Relaxed crystal structures

TlNi3O6 (C2/m), relaxed in r2SCAN+U:
{"group": "C2/m", "cell": {"a": 4.966, "b": 8.728, "c": 5.619, "beta": 104.97}, "sites": [["Tl", "2a", 0, 0, 0], ["Ni", "2d", 0, 0.5, 0.5], ["Ni", "4h", 0, 0.1641, 0.5], ["O", "4i", 0.2071, 0, 0.708], ["O", "8j", 0.2298, 0.3429, 0.676]]}

Cs2NiO2(O2) (C2/m), relaxed in r2SCAN+U:
{"group": "C2/m", "cell": {"a": 18.767, "b": 8.186, "c": 5.365, "beta": 90.64}, "sites": [["Ni", "4i", -0.0012, 0, 0.2499], ["Cs", "8j", 0.1576, 0.2367, 0.2454], ["O", "4i", 0.0651, 0, -0.0038], ["O", "4i", 0.0648, 0, 0.4902], ["O", "4i", 0.2866, 0, 0.1288], ["O", "4i", 0.2862, 0, 0.3772]]}

Cs3NiO2(O2)2 (C2), relaxed in r2SCAN+U:
{"group": "C2", "cell": {"a": 16.174, "b": 12.832, "c": 5.313, "beta": 95.71}, "sites": [["Ni", "4c", 0.0012, 0, 0.7504], ["Cs", "4c", 0.1243, 0.212, 0.3025], ["Cs", "4c", 0.1208, 0.785, 0.2995], ["Cs", "4c", 0.2522, 0.5002, 0.1398], ["O", "4c", 0.0763, 0.9999, 0.5301], ["O", "4c", 0.0759, 0, 0.0345], ["O", "4c", 0.1698, 0.3109, 0.8184], ["O", "4c", 0.2064, 0.3701, 0.6561], ["O", "4c", 0.2041, 0.6317, 0.6614], ["O", "4c", 0.1543, 0.678, 0.812]]}

Cs3NiO2(O2)2 (P-1), relaxed in r2SCAN+U:
{"group": "P-1", "cell": {"a": 5.376, "b": 9.399, "c": 10.673, "alpha": 96.27, "beta": 94.7, "gamma": 94.97}, "sites": [["Cs", "2i", 0.1608, 0.3277, 0.1843], ["Cs", "2i", 0.2406, 0.8357, 0.494], ["Cs", "2i", 0.2767, 0.3258, 0.813], ["Ni", "2i", 0.2497, 0.4931, 0.499], ["O", "2i", 0.0181, 0.4613, 0.6052], ["O", "2i", 0.0553, 0.0235, 0.2962], ["O", "2i", 0.2046, 0.6447, 0.0475], ["O", "2i", 0.2528, 0.0984, 0.3638], ["O", "2i", 0.3526, 0.6461, 0.9536], ["O", "2i", 0.4789, 0.5501, 0.3995]]}

Cs3NiO2(O2)2 (C2), relaxed in r2SCAN+U:
{"group": "C2", "cell": {"a": 13.97, "b": 13.313, "c": 5.376, "beta": 96.5}, "sites": [["Ni", "4c", 0.0014, 0, 0.7502], ["Cs", "4c", 0.11, 0.2185, 0.2801], ["Cs", "4c", 0.1221, 0.7849, 0.3046], ["Cs", "4c", 0.2204, 0.4965, 0.1234], ["O", "4c", 0.0879, 0.0023, 0.5328], ["O", "4c", 0.0872, -0.0008, 0.0376], ["O", "4c", 0.122, 0.3245, 0.7816], ["O", "4c", 0.1722, 0.3811, 0.6386], ["O", "4c", 0.1895, 0.7018, 0.814], ["O", "4c", 0.0949, 0.6868, 0.7957]]}

Rb3NiO2(O2)2 (C2), relaxed in r2SCAN+U:
{"group": "C2", "cell": {"a": 16.415, "b": 10.552, "c": 5.376, "beta": 95.43}, "sites": [["Ni", "4c", 0.0012, 0, 0.7499], ["Rb", "4c", 0.1706, 0.1777, 0.3066], ["Rb", "4c", 0.0999, 0.7361, 0.2823], ["Rb", "4c", 0.2809, 0.4543, 0.1571], ["O", "4c", 0.0746, 0.997, 0.5276], ["O", "4c", 0.074, -0.0013, 0.0336], ["O", "4c", 0.2146, 0.2711, 0.7976], ["O", "4c", 0.2367, 0.3654, 0.6507], ["O", "4c", 0.1598, 0.6743, 0.7966], ["O", "4c", 0.0788, 0.6643, 0.7754]]}
